Relaxed crystal structures

BeB2C2 (Pmmn), relaxed in HSEsol:
{"group": "Pmmn", "origin": 2, "cell": {"a": 5.39, "b": 6.081, "c": 4.663}, "sites": [["Be", "4e", 0.25, 0.0468, 0.1828], ["B", "2a", 0.25, 0.25, 0.5218], ["B", "2b", 0.25, 0.75, 0.5007], ["B", "4f", 0.502, 0.25, 0.0083], ["C", "2a", 0.25, 0.25, 0.8565], ["C", "2b", 0.25, 0.75, 0.166], ["C", "4f", 0.0074, 0.25, 0.3397]]}
